Relaxed surfaces of Mo2Pt (Cmcm)

Miller indices refer to the conventional cell with roughly a = 8.4 Å, b = 4.9 Å, c = 4.5 Å. A slab's termination, or an adsorbate's site, needn't be the most stable one. Unless it was free, the lattice is the bulk crystal's, which may come from another functional.

A (001) slab (16 Mo and 8 Pt atoms), relaxed in r2SCAN:
24
Lattice="4.934 0 0 -2.467 4.3155 0 0 0 29.8124" pbc="T T F"
Pt 1.676 0 7.254
Mo -0.785 1.483 7.429
Mo 1.682 2.832 7.429
Pt 3.273 0 9.447
Mo 0.818 1.479 9.415
Mo 3.285 2.836 9.415
Pt 1.642 0 11.632
Mo -0.832 1.478 11.674
Mo 1.635 2.838 11.674
Pt 3.276 0 13.814
Mo 0.817 1.485 13.803
Mo 3.284 2.83 13.803
Pt 1.658 0 15.999
Mo -0.817 1.485 16.009
Mo 1.649 2.83 16.009
Mo 0.832 1.478 18.138
Mo 3.299 2.838 18.138
Pt 3.292 0 18.181
Pt 1.661 0 20.365
Mo -0.818 1.479 20.397
Mo 1.649 2.836 20.397
Mo 0.785 1.483 22.383
Mo 3.252 2.832 22.383
Pt 3.258 0 22.559

A (111) slab (20 Mo and 10 Pt atoms), relaxed in r2SCAN:
30
Lattice="4.9708 0 0 -2.4487 6.1064 0 0 0 29.3046" pbc="T T F"
Mo -0.901 4.222 7.671
Mo 0.859 0.895 8.005
Pt 1.677 3.353 8.216
Pt 0.903 5.902 8.717
Mo -0.808 2.302 9.199
Mo -1.615 4.953 9.854
Mo 1.636 1.409 10.292
Mo 0.782 3.955 10.822
Pt 4.125 0.412 11.333
Pt 3.321 2.964 11.814
Mo -0.774 5.587 12.38
Mo 0.813 2.049 12.904
Mo 1.603 4.443 13.335
Mo 3.198 0.897 13.858
Pt -0.892 3.521 14.392
Pt -1.704 6.075 14.913
Mo 1.625 2.593 15.446
Mo 0.773 5.153 15.97
Mo 4.011 1.441 16.401
Mo 3.149 4.01 16.924
Pt 1.503 0.526 17.491
Pt 0.698 3.078 17.971
Mo 1.593 5.641 18.483
Mo 3.188 2.081 19.013
Mo -0.981 4.644 19.451
Mo 0.661 1.189 20.106
Pt 1.472 3.694 20.588
Pt 3.147 0.137 21.088
Mo -1.006 2.595 21.299
Mo -1.695 5.374 21.634

A (112) slab (24 Mo and 12 Pt atoms), relaxed in r2SCAN:
36
Lattice="4.9708 0 0 0.0735 9.609 0 0 0 26.2024" pbc="T T F"
Mo 0.923 6.084 7.547
Pt 3.377 4.878 7.95
Mo 4.082 9.528 8.236
Pt 1.69 8.459 8.51
Mo 0.889 3.754 8.748
Mo 4.216 7.169 9.082
Mo 3.302 2.473 9.328
Pt 0.86 1.194 9.68
Mo 1.67 5.985 9.87
Pt 4.18 4.723 10.539
Mo 3.403 9.473 10.519
Mo 1.688 3.462 11.179
Mo 0.801 8.254 11.165
Mo 4.15 2.118 11.722
Pt 3.37 6.986 11.79
Pt 1.647 0.931 12.414
Mo 0.858 5.776 12.551
Mo 3.247 4.367 13.092
Mo 4.246 9.308 13.111
Mo 1.664 7.899 13.651
Pt 0.802 3.135 13.789
Pt 4.123 6.689 14.412
Mo 3.27 1.947 14.48
Mo 0.761 0.604 15.024
Mo 1.721 5.421 15.037
Mo 4.09 4.202 15.683
Pt 3.313 8.952 15.663
Mo 0.852 7.69 16.333
Pt 1.588 2.872 16.523
Mo 4.118 1.593 16.874
Mo 3.277 6.505 17.12
Mo 1.559 0.312 17.455
Pt 0.832 5.215 17.692
Mo 3.411 4.147 17.967
Pt 4.116 8.797 18.252
Mo 1.599 7.59 18.656
